Relaxed structures: Im-3m Na(110) on Pm-3n Mo3Ge(100)

6 cells of Na(110) on 3 of Mo3Ge(100), with [1-1-1] along [011]; the film is strained by +2.1% and −3.7% in the plane and +0.6% along its normal. The learned potential PET-MAD placed the film on the substrate, for up to three pairs of terminations. DFT then relaxed up to 6 Å on each side of the interface, with the rest of the substrate held and the rest of the film rigid, and the same atoms of each slab alone.

The interface (Ge15Mo45Na24), relaxed in r2SCAN+rVV10:
84
Lattice="4.9318 4.9318 0 -9.8635 4.9318 0 0 0 35.84" pbc="T T F"
Mo -4.928 2.466 6.758
Mo 0.004 2.466 6.758
Mo -4.928 7.398 6.758
Ge -0.004 0.002 7.473
Ge -4.936 4.934 7.473
Ge -0.004 4.934 7.473
Mo -7.4 3.707 7.942
Mo -2.468 3.707 7.942
Mo 2.464 3.707 7.942
Mo -7.398 6.156 7.947
Mo -2.466 6.156 7.947
Mo 2.466 6.156 7.947
Mo -4.93 2.467 9.068
Mo 0.001 2.467 9.068
Mo -4.93 7.398 9.068
Ge -2.463 2.468 10.332
Ge 2.469 2.468 10.332
Mo -8.655 4.933 10.26
Mo -6.14 4.932 10.258
Mo -3.723 4.933 10.26
Mo -1.208 4.932 10.258
Mo 1.209 4.933 10.26
Mo 3.724 4.932 10.258
Ge -2.463 7.4 10.332
Mo -4.929 2.465 11.544
Mo 0.002 2.465 11.544
Mo -4.929 7.396 11.544
Ge 0 0 12.75
Mo -2.466 1.233 12.75
Mo -7.398 3.699 12.75
Mo -2.466 3.699 12.75
Mo 2.466 3.699 12.75
Ge -4.932 4.932 12.75
Ge 0 4.932 12.75
Mo -7.398 6.165 12.75
Mo -2.466 6.165 12.75
Mo -4.931 2.466 14.059
Mo 0 2.466 14.059
Mo -4.931 7.398 14.057
Ge -2.465 2.466 15.165
Ge 2.466 2.466 15.161
Mo -8.642 4.935 15.186
Mo -6.152 4.929 15.186
Mo -3.71 4.935 15.186
Mo -1.22 4.929 15.189
Mo 1.221 4.935 15.189
Mo 3.71 4.929 15.186
Ge -2.465 7.399 15.161
Mo -4.931 2.466 16.595
Mo 0 2.466 16.595
Mo -4.931 7.398 16.591
Mo -7.402 3.731 17.5
Mo -2.471 3.732 17.503
Mo 2.458 3.727 17.497
Mo -7.392 6.133 17.498
Mo -2.457 6.136 17.497
Mo 2.471 6.13 17.502
Ge -4.93 4.936 17.67
Ge 0 4.932 17.683
Ge -4.932 9.861 17.668
Na -0.109 2.38 19.701
Na -4.831 2.544 19.701
Na -4.91 7.413 19.686
Na 2.296 4.79 20.485
Na -7.367 4.961 20.472
Na -2.311 5.064 20.488
Na -2.474 2.464 23.154
Na 1.716 1.907 23.292
Na -4.488 5.565 23.273
Na -1.856 7.891 23.268
Na -5.482 9.132 23.277
Na -0.009 4.939 23.353
Na -0.444 2.055 26.256
Na -4.553 2.877 26.256
Na 2.022 4.521 26.256
Na -2.088 5.343 26.256
Na -6.197 6.165 26.256
Na -3.732 8.631 26.256
Na 1.611 1.649 29.228
Na -2.498 2.47 29.228
Na 4.077 4.115 29.228
Na -0.032 4.936 29.228
Na -4.142 5.758 29.228
Na -1.676 8.224 29.228

The strained slab of Im-3m Na(110) alone (Na24), relaxed in r2SCAN+rVV10:
24
Lattice="4.9318 4.9318 0 -9.8635 4.9318 0 0 0 22.4" pbc="T T F"
Na -0.434 2.047 6.779
Na -4.544 2.883 6.796
Na 2.037 4.519 6.802
Na -2.07 5.341 6.809
Na -6.204 6.157 6.815
Na -3.726 8.62 6.772
Na 1.591 1.648 9.713
Na -2.48 2.48 9.707
Na 4.09 4.099 9.709
Na -0.017 4.957 9.718
Na -4.148 5.733 9.718
Na -1.697 8.23 9.703
Na -0.439 2.066 12.656
Na -4.549 2.888 12.656
Na 2.027 4.532 12.656
Na -2.083 5.354 12.656
Na -6.193 6.176 12.656
Na -3.727 8.642 12.656
Na 1.616 1.659 15.628
Na -2.494 2.481 15.628
Na -6.603 3.303 15.628
Na 4.082 4.125 15.628
Na -0.028 4.947 15.628
Na -4.138 5.769 15.628

The interface (Ge15Mo45Na24), relaxed in r2SCAN+rVV10:
84
Lattice="4.9318 4.9318 0 -9.8635 4.9318 0 0 0 35.84" pbc="T T F"
Ge -2.465 2.467 7.098
Ge 2.466 2.467 7.098
Ge -2.465 7.399 7.098
Mo -8.619 4.929 7.314
Mo -6.171 4.933 7.31
Mo -3.687 4.929 7.314
Mo -1.239 4.933 7.31
Mo 1.244 4.929 7.314
Mo 3.692 4.933 7.31
Mo -4.93 2.466 8.103
Mo 0.002 2.466 8.103
Mo -4.93 7.397 8.103
Mo -2.465 1.24 9.527
Mo -2.465 3.697 9.528
Mo 2.467 3.698 9.528
Mo -7.396 6.171 9.527
Mo -2.464 6.171 9.527
Mo -2.465 8.629 9.528
Ge 0.002 0.001 9.587
Ge -4.93 4.932 9.587
Ge 0.002 4.932 9.587
Mo -4.932 2.466 10.661
Mo 0 2.466 10.661
Mo -4.932 7.398 10.661
Ge -2.466 2.466 11.944
Ge 2.466 2.466 11.944
Mo -8.631 4.932 11.944
Mo -6.165 4.932 11.944
Mo -3.699 4.932 11.944
Mo -1.233 4.932 11.944
Mo 1.233 4.932 11.944
Mo 3.699 4.932 11.944
Ge -2.466 7.398 11.944
Mo -4.932 2.468 13.135
Mo 0 2.466 13.13
Mo -4.932 7.396 13.136
Mo -2.466 1.241 14.425
Mo -2.466 3.691 14.411
Mo 2.466 3.692 14.425
Ge -4.932 4.932 14.405
Ge 0.009 4.935 14.397
Ge 4.925 4.928 14.4
Mo -7.398 6.174 14.414
Mo -2.468 6.172 14.406
Mo -2.465 8.624 14.408
Mo -4.931 2.47 15.6
Mo 0 2.466 15.59
Mo -4.934 7.395 15.602
Mo -8.626 4.925 16.809
Mo -6.172 4.928 16.838
Mo -3.694 4.933 16.842
Mo -1.241 4.938 16.793
Mo 1.232 4.92 16.873
Mo 3.696 4.946 16.869
Ge -2.474 2.481 17.016
Ge -7.393 7.381 17.016
Ge -2.468 7.394 16.983
Mo -0.002 2.477 17.889
Mo -0.013 7.354 17.903
Mo -4.924 7.459 17.907
Na -2.611 1.683 19.884
Na 2.579 3.291 19.871
Na -0.794 4.691 19.964
Na -4.927 4.95 20.005
Na -9.172 5.225 20.007
Na -2.469 7.473 19.965
Na -4.76 7.646 22.75
Na -0.27 7.032 22.77
Na -1.343 1.095 23.042
Na 1.053 3.536 22.965
Na -2.811 4.564 23.018
Na -7.149 5.168 23.033
Na 0.743 0.745 25.92
Na 3.209 3.211 25.92
Na -0.901 4.033 25.92
Na -5.011 4.855 25.92
Na 1.565 6.499 25.92
Na -2.545 7.321 25.92
Na -1.312 1.16 28.892
Na 1.154 3.626 28.892
Na -2.956 4.448 28.892
Na -7.065 5.27 28.892
Na -0.49 6.914 28.892
Na -4.6 7.736 28.892
